Relaxed point defects in Ca3Au2O4 (C2/m)

Each is one defect in a periodic cell, named by the atoms that it adds and removes. Nearby atoms may have rearranged, and its site needn't be the most stable one. Unless it was free, the lattice is the bulk crystal's, which may come from another functional.

One O vacancy (Au16Ca24O31, charge +2), relaxed in r2SCAN:
71
Lattice="5.5471 7.0248 6.6327 -5.5471 7.0248 -6.6327 -6.427 7.0248 6.4489" pbc="T T T"
Au -4.534 8.672 -3.945
Au -7.129 10.497 -2.813
O -4.689 8.749 -1.935
Ca -9.25 12.279 -1.556
Ca -3.327 10.518 -1.477
Ca -3.274 7.025 -1.428
O -7.585 10.526 -0.796
O -1.634 5.26 -0.728
O -1.634 8.792 -0.728
O -1.625 12.349 -0.651
Ca -6.014 12.286 -0.103
Ca -5.989 8.786 -0.031
O -10.428 12.341 0.516
O -4.367 7.025 0.604
O -4.36 10.544 0.622
O -4.265 14.05 0.656
Ca -8.69 14.05 1.246
Ca -8.691 10.524 1.263
Ca -2.794 12.193 1.324
Ca -2.655 5.278 1.372
Ca -2.655 8.773 1.372
O -7.361 12.293 1.72
O -7.362 15.809 1.72
O -1.349 3.471 1.826
O -1.306 7.026 1.822
O -7.36 8.781 1.77
O -1.35 10.58 1.826
Au -4.806 7.026 2.609
Au -4.851 10.519 2.642
Au 1.137 5.247 2.722
Au 1.136 8.807 2.722
Au 1.013 12.405 2.688
Au -4.733 14.052 2.657
Au -7.61 12.285 3.704
Au -7.61 15.815 3.704
Au -1.563 7.024 3.814
Au -7.591 8.761 3.763
Au -1.584 10.578 3.819
Au -1.04 14.051 3.883
O -5.016 7.025 4.598
O -5.072 10.533 4.629
O -5.06 14.05 4.614
O -5.071 17.566 4.629
O 0.891 5.251 4.716
O 0.89 8.8 4.716
O 0.857 12.327 4.698
Ca -3.703 8.796 5.076
Ca -3.713 12.299 5.088
Ca -3.712 15.801 5.089
Ca 2.223 7.026 5.163
Ca 2.219 10.559 5.156
O -2.03 7.026 5.828
O -2.039 10.55 5.837
O -2.088 14.05 5.764
O 3.922 8.729 5.981
Ca -6.376 7.026 6.279
Ca -6.433 10.542 6.433
Ca -6.415 14.05 6.43
Ca -6.434 17.559 6.433
Ca -0.468 8.791 6.528
Ca -0.442 12.29 6.602
O -4.881 8.734 7.149
O -4.822 12.283 7.157
O -4.822 15.818 7.157
O 1.187 10.531 7.255
Ca -3.144 10.554 7.896
Ca -3.152 14.051 7.899
Ca 2.754 8.884 7.956
O -1.813 12.297 8.403
Au 0.696 10.559 9.275
Au -2.045 12.315 10.397

One O vacancy (Au16Ca24O31, charge +1, atomic moments summing to 0.6 μB), relaxed in r2SCAN:
71
Lattice="5.5471 7.0248 6.6327 -5.5471 7.0248 -6.6327 -6.427 7.0248 6.4489" pbc="T T T"
Au -4.501 8.711 -3.932
Au -7.126 10.523 -2.814
O -4.684 8.76 -1.926
Ca -9.255 12.277 -1.55
Ca -3.329 10.518 -1.465
Ca -3.305 7.026 -1.444
O -7.584 10.535 -0.795
O -1.631 5.263 -0.719
O -1.63 8.79 -0.719
O -1.604 12.348 -0.646
Ca -6.015 8.762 -0.077
Ca -6 12.285 -0.091
O -10.405 12.325 0.511
O -4.383 7.026 0.611
O -4.361 10.55 0.626
O -4.277 14.05 0.649
Ca -8.693 10.533 1.268
Ca -8.689 14.051 1.258
Ca -2.678 5.278 1.362
Ca -2.677 8.774 1.361
Ca -2.751 12.22 1.352
O -7.355 12.296 1.729
O -7.355 15.806 1.728
O -1.349 3.501 1.823
O -1.331 7.026 1.822
O -7.351 8.791 1.772
O -1.349 10.552 1.822
Au -4.823 7.026 2.621
Au -4.841 10.532 2.644
Au -4.767 14.052 2.649
Au 1.144 5.263 2.728
Au 1.145 8.789 2.728
Au 1.049 12.368 2.701
Au -1.299 14.048 3.562
Au -7.605 12.288 3.716
Au -7.605 15.812 3.716
Au -1.573 7.024 3.816
Au -7.581 8.767 3.767
Au -1.579 10.552 3.819
O -5.031 7.025 4.615
O -5.061 10.547 4.633
O -5.076 14.05 4.618
O -5.061 17.553 4.633
O 0.901 5.262 4.723
O 0.901 8.789 4.723
O 0.863 12.316 4.707
Ca -3.708 8.798 5.083
Ca -3.696 12.32 5.085
Ca -3.696 15.78 5.085
Ca 2.238 7.026 5.179
Ca 2.218 10.558 5.168
O -2.027 7.026 5.833
O -2.037 10.541 5.837
O -2.079 14.05 5.787
O 3.942 8.73 5.986
Ca -6.367 7.026 6.343
Ca -6.423 10.549 6.439
Ca -6.42 14.051 6.44
Ca -6.423 17.553 6.439
Ca -0.453 8.792 6.542
Ca -0.468 12.314 6.556
O -4.858 8.75 7.145
O -4.819 12.291 7.162
O -4.819 15.81 7.162
O 1.186 10.526 7.259
Ca -3.146 10.544 7.901
Ca -3.133 14.051 7.898
Ca 2.797 8.857 7.984
O -1.804 12.285 8.406
Au 0.706 10.545 9.276
Au -2.036 12.307 10.4

One Ca vacancy (Au16Ca23O32, charge -2), relaxed in r2SCAN:
71
Lattice="5.5471 7.0248 6.6327 -5.5471 7.0248 -6.6327 -6.427 7.0248 6.4489" pbc="T T T"
Ca -5.466 7.025 -6.536
Au -4.4 8.804 -3.912
Au -7.151 10.55 -2.829
O -4.652 8.765 -1.904
Ca -3.287 7.024 -1.534
Ca -3.32 10.521 -1.462
Ca -9.234 12.36 -1.381
O -7.589 10.538 -0.802
O -1.665 5.291 -0.733
O -1.665 8.758 -0.733
O -1.625 12.294 -0.715
Ca -5.99 8.792 -0.073
Ca -6.024 12.344 -0.079
O -4.403 7.023 0.632
O -4.367 10.518 0.611
O -4.366 14.048 0.605
Ca -2.716 5.283 1.335
Ca -2.717 8.766 1.335
Ca -8.681 10.6 1.286
Ca -2.698 12.28 1.344
O -1.356 7.025 1.714
O -7.389 8.768 1.718
O -1.379 3.534 1.803
O -1.38 10.515 1.804
O -7.144 12.103 1.79
O -1.381 14.049 1.824
O -7.143 15.997 1.791
Au -4.805 10.495 2.642
Au -4.831 14.049 2.619
Au 1.135 5.276 2.712
Au -4.834 7.023 2.669
Au 1.135 8.774 2.712
Au 1.147 12.272 2.721
Au -1.565 7.024 3.713
Au -7.6 8.769 3.717
Au -7.573 12.248 3.708
Au -7.575 15.847 3.708
Au -1.605 10.522 3.805
Au -1.601 14.048 3.819
O -5.011 10.479 4.641
O -5.037 14.049 4.615
O -5.011 17.618 4.64
O 0.917 5.266 4.714
O -5.062 7.023 4.669
O 0.919 8.781 4.715
O 0.896 12.307 4.728
Ca -3.733 12.268 5.094
Ca -3.733 15.831 5.094
Ca 2.254 7.023 5.181
Ca 2.228 10.552 5.171
Ca -3.687 8.712 5.251
O -1.941 7.023 5.708
O -2.042 10.533 5.832
O -2.048 14.048 5.836
O 3.925 8.777 5.919
Ca -6.453 10.558 6.409
Ca -6.456 14.049 6.378
Ca -6.454 17.541 6.408
Ca -0.478 8.728 6.553
Ca -0.443 12.28 6.559
O -4.851 12.321 7.136
O -4.852 15.776 7.136
O -4.953 8.938 7.158
O 1.18 10.553 7.243
O -4.954 19.159 7.158
Ca -3.135 10.472 7.92
Ca -3.173 14.049 7.876
Ca 2.849 8.794 7.977
O -1.842 12.305 8.35
Au 0.742 10.579 9.275
Au -2.053 12.3 10.348

One Ca vacancy (Au16Ca23O32, charge -1, atomic moments summing to 0.9 μB), relaxed in r2SCAN:
71
Lattice="5.5471 7.0248 6.6327 -5.5471 7.0248 -6.6327 -6.427 7.0248 6.4489" pbc="T T T"
Au -4.387 8.808 -3.916
Au -7.174 10.558 -2.832
O -4.651 8.77 -1.915
Ca -3.293 7.024 -1.539
Ca -3.324 10.531 -1.462
Ca -9.249 12.354 -1.401
O -7.604 10.555 -0.805
O -1.668 5.295 -0.737
O -1.669 8.754 -0.736
O -1.619 12.294 -0.715
Ca -5.999 8.786 -0.091
Ca -6.013 12.343 -0.113
Ca -11.889 14.049 -0.085
Ca -0.024 3.525 -0.017
Ca -0.025 10.523 -0.017
O -4.414 7.024 0.627
O -4.384 10.525 0.606
O -4.368 14.049 0.604
Ca -2.731 5.284 1.331
Ca -2.731 8.766 1.332
Ca -8.68 10.582 1.285
Ca -2.696 12.288 1.337
O -1.373 7.025 1.732
O -7.377 8.767 1.718
O -1.395 3.537 1.806
O -1.395 10.512 1.808
O -1.371 14.05 1.825
O -7.028 12.016 1.857
O -7.028 16.085 1.861
Au -4.853 10.52 2.626
Au -4.819 14.05 2.619
Au 1.135 5.277 2.708
Au -4.845 7.023 2.662
Au 1.135 8.773 2.71
Au 1.162 12.265 2.716
Au -1.576 7.024 3.731
Au -7.596 8.768 3.717
Au -7.53 12.211 3.743
Au -7.531 15.882 3.746
Au -1.625 10.514 3.802
Au -1.604 14.047 3.816
O -5.043 10.492 4.622
O -5.059 14.049 4.611
O -5.044 17.604 4.621
O 0.912 5.272 4.707
O -5.074 7.022 4.658
O 0.911 8.776 4.709
O 0.897 12.303 4.718
Ca -3.742 12.276 5.094
Ca -3.741 15.822 5.095
Ca 2.263 7.025 5.175
Ca -3.702 8.717 5.232
Ca 2.224 10.542 5.17
O -1.954 7.024 5.735
O -2.057 10.518 5.829
O -2.061 14.05 5.828
O 3.928 8.78 5.919
Ca -6.447 14.048 6.41
Ca -0.468 8.73 6.522
Ca -0.452 12.287 6.541
O -4.845 12.315 7.138
O -4.846 15.781 7.138
O -4.924 8.942 7.158
O 1.162 10.547 7.238
O -4.925 19.153 7.156
Ca -3.133 10.489 7.918
Ca -3.165 14.049 7.882
Ca 2.85 8.786 7.97
O -1.831 12.305 8.349
Au 0.692 10.554 9.257
Au -2.049 12.301 10.348

One Au vacancy (Au15Ca24O32, charge -1), relaxed in r2SCAN:
71
Lattice="5.5471 7.0248 6.6327 -5.5471 7.0248 -6.6327 -6.427 7.0248 6.4489" pbc="T T T"
Au -4.383 8.772 -3.904
Au -7.166 10.506 -2.822
O -4.626 8.768 -1.911
Ca -9.261 12.291 -1.526
Ca -3.279 7.025 -1.431
Ca -3.285 10.527 -1.446
O -7.587 10.557 -0.801
O -1.614 5.262 -0.691
O -1.614 8.79 -0.692
O -1.6 12.292 -0.722
Ca -6.004 8.792 -0.113
Ca -0.011 3.49 0.015
Ca -0.011 10.561 0.015
Ca -5.919 12.361 -0.04
O -10.354 12.308 0.53
O -4.27 14.05 0.53
O -4.373 7.026 0.623
O -4.389 10.529 0.62
Ca -8.655 10.545 1.251
Ca -2.778 12.363 1.327
Ca -8.646 14.051 1.291
Ca -2.676 5.258 1.371
Ca -2.675 8.794 1.37
O -7.35 8.764 1.711
O -1.397 3.457 1.813
O -1.347 7.026 1.842
O -1.396 10.596 1.814
O -7.312 12.295 1.751
O -1.368 14.052 1.817
O -7.312 15.806 1.751
Au -4.821 7.026 2.64
Au -4.846 10.512 2.633
Au 1.152 5.214 2.723
Au 1.151 8.84 2.723
Au 1.164 12.307 2.728
Au -7.584 8.773 3.708
Au -7.549 12.309 3.743
Au -7.548 15.79 3.743
Au -1.583 7.025 3.836
Au -1.618 10.567 3.811
Au -1.626 14.05 3.799
O -5.054 7.025 4.636
O -5.102 10.494 4.622
O -5.104 17.607 4.621
O 0.894 5.228 4.71
O 0.895 8.825 4.709
O 0.92 12.308 4.721
O -5.051 14.05 4.704
Ca -3.825 12.331 5.043
Ca -3.826 15.772 5.043
Ca 2.219 7.027 5.138
Ca -3.713 8.783 5.107
Ca 2.263 10.55 5.187
O -2.035 10.515 5.833
O -2.028 14.05 5.815
O -2.031 7.026 5.856
O 3.947 8.785 5.91
Ca -6.401 14.05 6.425
Ca -0.456 12.286 6.521
Ca 5.538 7.026 6.626
Ca -0.377 8.723 6.588
O -4.807 8.767 7.164
O -4.823 12.234 7.166
O -4.824 15.867 7.166
O 1.158 10.55 7.252
Ca -3.159 14.051 7.842
Ca -3.107 10.531 7.885
Ca 2.766 8.714 7.96
O -1.805 12.314 8.344
Au 0.697 10.569 9.265
Au -2.038 12.303 10.341

One interstitial O atom (Au16Ca24O33, charge -2), loosely relaxed in r2SCAN:
73
Lattice="5.5471 7.0248 6.6327 -5.5471 7.0248 -6.6327 -6.427 7.0248 6.4489" pbc="T T T"
Au -4.415 8.793 -3.963
Au -7.069 10.536 -2.973
O -4.639 8.821 -1.962
Ca -3.316 7.065 -1.462
Ca -3.257 10.538 -1.481
Ca -9.167 12.238 -1.451
O -7.461 10.537 -0.914
O -1.62 5.609 -0.697
O -1.602 8.859 -0.703
O -1.604 12.218 -0.702
Ca -5.96 8.779 -0.136
Ca -5.96 12.295 -0.137
O -10.342 12.3 0.549
O -4.368 7.039 0.628
O -4.352 10.538 0.579
O -4.369 14.034 0.629
Ca -8.697 14.091 1.238
Ca -2.644 5.318 1.326
Ca -2.671 8.793 1.338
Ca -2.671 12.283 1.34
O -1.333 3.513 1.625
O -7.256 8.613 1.658
Ca -8.455 10.536 1.714
O -7.259 12.461 1.656
O -7.382 15.861 1.7
O -1.318 7.07 1.832
O -1.328 10.538 1.822
O -1.318 14.007 1.832
Au -4.799 10.538 2.588
Au 1.132 5.259 2.669
Au -4.787 6.994 2.663
Au 1.147 8.741 2.724
Au 1.145 12.335 2.725
Au -4.788 14.082 2.663
Au -7.497 12.773 3.685
Au -7.587 15.841 3.709
Au -1.571 7.049 3.817
Au -1.576 10.537 3.814
Au -1.569 14.025 3.817
O -8.059 10.538 3.9
O -4.978 10.539 4.575
O 0.907 5.228 4.668
O -4.94 6.952 4.668
O 0.831 8.698 4.714
O 0.832 12.373 4.715
O -4.94 14.123 4.669
O -4.988 17.562 4.659
Ca -3.709 8.771 5.1
Ca 2.062 10.535 5.131
Ca -3.707 12.306 5.1
Ca 2.23 6.982 5.172
Ca -3.619 15.862 5.182
O -2.008 7.044 5.827
O -2.033 10.537 5.825
O -2.005 14.031 5.828
O 3.922 8.443 5.935
Ca -6.754 10.54 5.933
Ca -6.396 14.106 6.433
Ca -6.396 21.021 6.433
Ca -6.366 17.564 6.462
Ca -0.441 8.77 6.589
Ca -0.44 12.303 6.59
O -4.818 8.74 7.113
O -4.817 12.336 7.112
O -4.791 15.802 7.182
O 1.142 10.536 7.271
Ca -3.216 10.538 7.857
Ca -3.147 14.009 7.871
Ca 2.902 8.733 7.958
O -1.835 12.238 8.333
Au 0.766 10.538 9.295
Au -2.039 12.258 10.343
Au -1.952 15.327 10.319

One interstitial O atom (Au16Ca24O33, charge -1, atomic moments summing to 0.9 μB), relaxed in r2SCAN:
73
Lattice="5.5471 7.0248 6.6327 -5.5471 7.0248 -6.6327 -6.427 7.0248 6.4489" pbc="T T T"
Au -4.418 8.801 -3.955
Au -7.083 10.538 -2.9
O -4.651 8.814 -1.956
Ca -3.327 7.064 -1.453
Ca -3.278 10.538 -1.478
Ca -9.207 12.253 -1.488
O -7.515 10.537 -0.841
O -1.614 5.518 -0.712
O -1.604 8.831 -0.714
O -1.604 12.245 -0.713
Ca -5.97 8.77 -0.118
Ca -5.971 12.304 -0.118
O -10.333 12.29 0.54
O -4.367 7.035 0.624
O -4.361 10.537 0.581
O -4.368 14.039 0.625
Ca -8.708 14.097 1.228
Ca -2.653 5.301 1.338
Ca -2.669 8.791 1.346
Ca -2.669 12.284 1.347
Ca -8.495 10.538 1.531
O -1.326 3.513 1.705
O -7.28 8.612 1.694
O -7.28 12.463 1.693
O -7.366 15.846 1.711
O -1.323 7.056 1.826
O -1.325 10.538 1.816
O -1.323 14.02 1.827
Au -4.798 10.538 2.593
Au 1.129 5.251 2.677
Au -4.794 7.002 2.65
Au 1.16 8.761 2.724
Au 1.161 12.316 2.724
Au -4.795 14.075 2.651
Au -7.529 12.695 3.704
Au -7.583 15.823 3.71
Au -1.571 7.041 3.813
O -7.925 10.536 3.786
Au -1.566 10.536 3.81
Au -1.57 14.031 3.814
O -4.977 10.537 4.581
O -5.02 17.562 4.637
O 0.895 5.236 4.677
O -4.99 6.978 4.65
O 0.876 8.739 4.716
O 0.877 12.335 4.716
O -4.989 14.096 4.651
Ca -3.704 8.772 5.084
Ca 2.165 10.537 5.137
Ca -3.704 12.303 5.083
Ca -3.658 15.846 5.145
Ca 2.22 6.986 5.181
O -2.019 7.042 5.823
O -2.025 10.538 5.824
O -2.018 14.032 5.824
O 3.932 8.532 5.921
Ca -6.614 10.538 6.098
Ca -6.403 14.092 6.443
Ca -6.403 21.032 6.443
Ca -6.377 17.563 6.455
Ca -0.432 8.782 6.57
Ca -0.431 12.292 6.57
O -4.834 8.772 7.112
O -4.832 12.303 7.112
O -4.786 15.809 7.173
O 1.173 10.537 7.259
Ca -3.191 10.538 7.859
Ca -3.161 14.003 7.861
Ca 2.894 8.75 7.972
O -1.819 12.255 8.344
Au 0.758 10.538 9.277
Au -2.037 12.278 10.343
Au -1.981 15.404 10.338

One interstitial Ca atom (Au16Ca25O32, charge +2), loosely relaxed in r2SCAN:
73
Lattice="5.5471 7.0248 6.6327 -5.5471 7.0248 -6.6327 -6.427 7.0248 6.4489" pbc="T T T"
Au -4.307 5.356 -3.917
Au -4.343 8.812 -3.901
Au -7.105 10.576 -2.831
O -4.591 8.76 -1.919
Ca -3.243 7.019 -1.453
Ca -9.269 12.316 -1.548
Ca -3.198 10.468 -1.423
O -7.532 10.573 -0.826
O -1.563 5.315 -0.717
O -1.564 8.777 -0.746
O -1.533 12.285 -0.699
Ca -5.974 8.78 -0.119
Ca -5.913 12.294 -0.111
Ca -11.868 14.069 -0.113
O -10.31 12.332 0.528
O -4.35 7.035 0.61
O -4.334 10.553 0.616
O -4.33 14.057 0.63
Ca -8.546 10.591 1.193
Ca -8.576 14.085 1.246
Ca -2.78 8.803 1.291
Ca -2.658 5.322 1.353
Ca -2.662 12.285 1.403
O -7.317 8.8 1.732
O -7.242 12.337 1.719
O -7.211 15.809 1.696
O -1.32 3.571 1.806
O -1.342 7.16 1.821
O -1.32 10.498 1.814
O -1.322 14.044 1.825
Ca 0.577 9.596 2.528
Au -4.83 7.029 2.631
Au -4.814 10.567 2.625
Au -4.804 14.07 2.643
Au 1.129 4.819 2.672
Au 0.925 7.161 3.454
Au -7.537 8.818 3.719
Au -7.511 12.336 3.71
Au -7.5 15.792 3.684
Au -1.761 7.107 3.789
Au -1.715 10.587 3.822
Au -1.573 14.044 3.823
O -5.014 17.599 4.544
O -5.097 7.031 4.622
O 1.104 8.863 4.603
O -5.077 10.58 4.604
O -5.068 14.093 4.634
O 0.98 5.071 4.696
O 0.973 12.267 4.687
Ca -3.799 8.809 5.107
Ca -3.762 12.341 5.119
Ca -3.71 15.839 5.091
Ca 2.407 10.59 5.269
Ca 2.594 7.026 5.476
O -2.071 7.062 5.795
O -2.053 10.573 5.806
O -2.036 14.068 5.83
O 4.03 8.806 5.95
Ca -6.434 17.605 6.194
Ca -6.401 10.547 6.421
Ca -6.403 14.087 6.43
Ca -0.345 8.796 6.494
Ca -0.412 12.334 6.522
O -4.766 8.796 7.179
O 1.212 10.556 7.199
O -4.823 12.196 7.154
O -4.773 15.958 7.155
Ca -3.003 10.521 7.872
Ca -3.145 14.103 7.91
Ca 2.914 8.821 8.075
O -1.784 12.348 8.347
Au 0.756 10.578 9.198
Au -1.994 12.303 10.336

One interstitial Ca atom (Au16Ca25O32, charge +1, atomic moments summing to 0.7 μB), loosely relaxed in r2SCAN:
73
Lattice="5.5471 7.0248 6.6327 -5.5471 7.0248 -6.6327 -6.427 7.0248 6.4489" pbc="T T T"
Au -4.279 5.414 -3.912
Au -4.323 8.766 -3.895
Au -7.099 10.571 -2.844
O -4.581 8.733 -1.906
Ca -9.26 12.327 -1.551
Ca -3.217 7.02 -1.434
Ca -3.207 10.465 -1.437
O -7.522 10.578 -0.834
O -1.539 5.313 -0.702
O -1.553 8.777 -0.731
O -1.552 12.303 -0.707
Ca -5.974 8.778 -0.126
Ca -5.91 12.295 -0.119
Ca -11.895 14.068 -0.131
Ca 0.046 7.058 0.062
O -10.298 12.361 0.526
O -4.375 7.035 0.605
O -4.341 10.545 0.62
O -4.338 14.051 0.653
Ca -8.542 10.598 1.182
Ca -8.564 14.089 1.244
Ca -2.784 8.81 1.294
Ca -2.686 5.302 1.351
Ca -2.671 12.288 1.373
O -7.317 8.807 1.726
O -7.234 12.337 1.727
O -7.202 15.807 1.711
O -1.356 3.546 1.79
O -1.44 7.128 1.799
O -1.311 10.503 1.816
O -1.335 14.034 1.822
Au -4.845 7.03 2.625
Ca 0.63 9.69 2.583
Au -4.816 10.556 2.628
Au 1.178 4.778 2.703
Au -4.811 14.065 2.671
Au 0.953 7.218 3.233
Au -7.554 8.817 3.717
Au -7.502 12.331 3.721
Au -7.491 15.79 3.7
Au -1.731 7.09 3.787
Au -1.724 10.59 3.818
Au -1.584 14.042 3.817
O -5.014 17.618 4.549
O -5.094 7.03 4.619
O -5.081 10.559 4.606
O 1.001 5.088 4.736
O 1.068 8.915 4.681
O 0.995 12.281 4.692
O -5.076 14.093 4.67
Ca -3.789 8.794 5.104
Ca -3.77 12.325 5.122
Ca -3.72 15.854 5.094
Ca 2.409 10.585 5.291
Ca 2.478 7.024 5.389
O -2.044 7.057 5.8
O -2.057 10.568 5.803
O -2.037 14.07 5.823
O 4.011 8.783 5.944
Ca -6.433 17.611 6.204
Ca -6.386 10.525 6.45
Ca -0.348 8.802 6.489
Ca -0.415 12.334 6.508
O -4.767 12.105 7.145
O -4.77 16.066 7.131
O -4.753 8.753 7.173
O 1.197 10.575 7.212
Ca -3.008 10.517 7.878
Ca -3.132 14.091 7.908
Ca 2.891 8.795 8.05
O -1.763 12.339 8.345
Au 0.75 10.589 9.206
Au -1.998 12.309 10.336

One interstitial Au atom (Au17Ca24O32, charge +3), loosely relaxed in r2SCAN:
73
Lattice="5.5471 7.0248 6.6327 -5.5471 7.0248 -6.6327 -6.427 7.0248 6.4489" pbc="T T T"
Ca -5.519 7.017 -6.552
Au -4.392 8.83 -3.9
Au -7.142 10.539 -2.845
O -4.679 8.829 -1.919
Ca -9.312 12.334 -1.663
Ca -3.4 7.074 -1.408
Ca -3.299 10.537 -1.438
O -7.624 10.538 -0.825
O -1.57 5.414 -0.686
O -1.605 8.772 -0.728
O -1.606 12.301 -0.727
Ca -5.997 8.783 -0.128
Ca -0.09 10.537 -0.082
Ca -5.997 12.291 -0.127
Ca 0.029 7.034 0.079
O -10.401 12.326 0.49
O -4.388 7.045 0.63
O -4.29 10.538 0.635
O -4.389 14.029 0.631
Ca -8.759 14.091 1.197
Ca -2.672 5.281 1.368
Ca -2.618 8.76 1.362
Ca -2.619 12.315 1.362
O -1.328 3.514 1.792
O -7.306 8.695 1.833
O -1.281 10.538 1.827
O -7.323 12.37 1.823
O -7.335 15.758 1.751
O -1.305 7.01 1.873
O -1.308 14.066 1.874
Au -4.819 7.056 2.628
Au -4.82 14.018 2.629
Au 1.156 5.219 2.734
Au 1.155 8.764 2.722
Au -4.56 10.54 2.656
Au 1.152 12.316 2.721
Au -7.291 10.536 2.837
Au -7.567 15.716 3.728
Au -1.569 7.012 3.849
Au -1.548 10.536 3.818
Au -7.482 12.813 3.837
Au -1.572 14.064 3.85
O -5.115 7.081 4.619
O -5.014 10.538 4.614
O -5.113 13.995 4.621
O -5.11 17.563 4.598
O 0.869 5.22 4.714
O 0.939 8.793 4.709
O 0.939 12.282 4.709
Ca -3.764 15.768 4.972
Ca -3.681 8.784 5.099
Ca -3.68 12.292 5.099
Ca 2.146 6.976 5.226
Ca 2.268 10.538 5.164
O -2.017 10.537 5.84
O -2.062 6.997 5.851
O 3.973 8.634 5.949
O -2.062 14.08 5.853
Ca -0.423 8.79 6.545
Ca -6.353 10.539 6.475
Ca -0.423 12.285 6.546
O -4.85 15.777 7.124
O -4.784 8.8 7.174
O 1.198 10.538 7.234
O -4.782 12.275 7.174
Ca -3.521 17.568 7.535
Ca -3.211 14.012 7.832
Ca -3.096 10.538 7.897
Ca 2.874 8.771 8.002
O -1.788 12.342 8.385
Au 0.716 10.539 9.236
Au -2.021 12.38 10.362
Au -1.934 15.277 10.477

One interstitial Au atom (Au17Ca24O32, charge +1), loosely relaxed in r2SCAN:
73
Lattice="5.5471 7.0248 6.6327 -5.5471 7.0248 -6.6327 -6.427 7.0248 6.4489" pbc="T T T"
Au -4.324 5.89 -3.904
Au -4.37 8.779 -3.919
Au -7.138 10.537 -2.816
O -4.599 8.771 -1.929
Ca -3.294 10.537 -1.469
Ca -9.276 12.326 -1.547
Ca -3.186 7.082 -1.378
O -7.607 10.537 -0.808
O -1.604 5.247 -0.724
O -1.587 8.808 -0.729
O -1.588 12.266 -0.729
Ca -5.983 8.789 -0.138
Ca -5.984 12.286 -0.138
O -10.299 12.57 0.53
O -4.384 7.027 0.604
O -4.404 10.538 0.584
O -4.386 14.048 0.604
Ca -8.525 14.115 1.21
Ca -2.771 8.755 1.328
Ca -8.651 10.536 1.26
Ca -2.772 12.322 1.328
Ca -2.695 5.249 1.355
O -7.312 8.788 1.71
O -7.313 12.286 1.711
O -7.246 15.871 1.714
O -1.325 3.513 1.83
O -1.393 7.036 1.772
O -1.499 10.54 1.794
O -1.394 14.04 1.77
Au -4.856 7.012 2.609
Au -4.866 10.54 2.607
Au -4.855 14.066 2.61
Au 1.177 5.268 2.715
Au 1.225 8.149 2.733
Au 0.642 10.546 2.743
Au -7.572 8.787 3.704
Au -7.573 12.287 3.704
Au -7.533 15.847 3.7
Au -1.61 7.046 3.767
Au -1.837 10.538 3.807
Au -1.608 14.028 3.767
O -5.118 7.008 4.592
O -5.111 10.538 4.601
O -5.118 14.067 4.594
O 0.948 5.278 4.704
O 0.992 8.631 4.702
O 0.992 12.444 4.704
O -5.038 17.562 4.652
Ca -3.809 8.761 5.083
Ca -3.808 12.315 5.083
Ca -3.73 15.773 5.09
Ca 2.286 10.538 5.177
Ca 2.361 6.966 5.256
O -2.019 7.05 5.782
O -2.109 10.537 5.809
O -2.017 14.025 5.781
O 3.942 8.804 5.909
Ca -6.514 17.563 6.324
Ca -6.42 7.072 6.433
Ca -6.429 10.537 6.443
Ca -6.421 14.003 6.433
Ca -0.407 8.777 6.491
Ca -0.406 12.298 6.491
O -4.805 8.821 7.152
O 1.174 10.538 7.226
O -4.804 12.252 7.153
O -4.751 15.528 7.168
Ca -2.976 13.982 7.842
Ca -3.117 10.536 7.876
Ca 2.852 8.802 7.988
O -1.697 12.226 8.347
Au 0.722 10.539 9.267
Au -1.986 12.248 10.334

One interstitial Au atom (Au17Ca24O32, charge +2, atomic moments summing to 1 μB), loosely relaxed in r2SCAN:
73
Lattice="5.5471 7.0248 6.6327 -5.5471 7.0248 -6.6327 -6.427 7.0248 6.4489" pbc="T T T"
Ca -5.526 7.02 -6.573
Au -4.408 8.827 -3.903
Au -7.136 10.538 -2.839
O -4.689 8.826 -1.916
Ca -9.298 12.336 -1.648
Ca -3.398 7.076 -1.411
Ca -3.305 10.537 -1.449
O -7.612 10.537 -0.815
O -1.59 5.401 -0.67
O -1.615 8.781 -0.727
O -1.616 12.294 -0.727
Ca -5.999 8.78 -0.108
Ca -0.088 10.538 -0.094
Ca -6 12.295 -0.108
Ca 0.022 7.03 0.059
O -10.403 12.326 0.49
O -4.389 7.045 0.633
O -4.287 10.538 0.639
O -4.39 14.029 0.634
Ca -9.056 10.541 0.925
Ca -8.756 14.107 1.211
Ca -2.672 5.28 1.369
Ca -2.616 8.76 1.354
Ca -2.616 12.315 1.354
O -7.336 15.783 1.737
O -1.333 3.514 1.796
O -7.332 8.646 1.808
O -1.285 10.538 1.817
O -7.342 12.421 1.801
O -1.309 7.013 1.864
O -1.311 14.063 1.865
Au -4.817 7.055 2.636
Au -4.818 14.02 2.637
Au 1.141 5.227 2.73
Au 1.151 8.764 2.72
Au -4.528 10.54 2.666
Au 1.15 12.318 2.72
Au -7.242 10.536 2.809
Au -7.575 15.759 3.72
Au -1.565 7.018 3.844
Au -1.544 10.537 3.812
Au -7.515 12.817 3.838
Au -1.566 14.056 3.844
O -5.087 7.074 4.631
O -4.991 10.538 4.622
O -5.086 14.001 4.631
O -5.073 17.562 4.616
O 0.858 5.223 4.717
O 0.94 8.796 4.711
O 0.941 12.279 4.711
Ca -3.75 15.765 4.986
Ca -3.674 8.78 5.107
Ca -3.673 12.296 5.107
Ca 2.147 6.974 5.223
Ca 2.288 10.538 5.157
O -2.052 7.007 5.85
O -2.013 10.537 5.834
O -2.051 14.069 5.85
O 3.955 8.649 5.963
Ca -0.419 8.794 6.549
Ca -6.374 10.539 6.46
Ca -0.419 12.281 6.549
O -4.853 15.775 7.123
O -4.801 8.804 7.168
O 1.195 10.538 7.24
O -4.799 12.271 7.168
Ca -3.208 13.994 7.844
Ca -3.11 10.537 7.898
Ca 2.874 8.771 8.002
O -1.789 12.316 8.37
Au 0.722 10.538 9.248
Au -2.03 12.337 10.353
Au -1.969 15.274 10.474
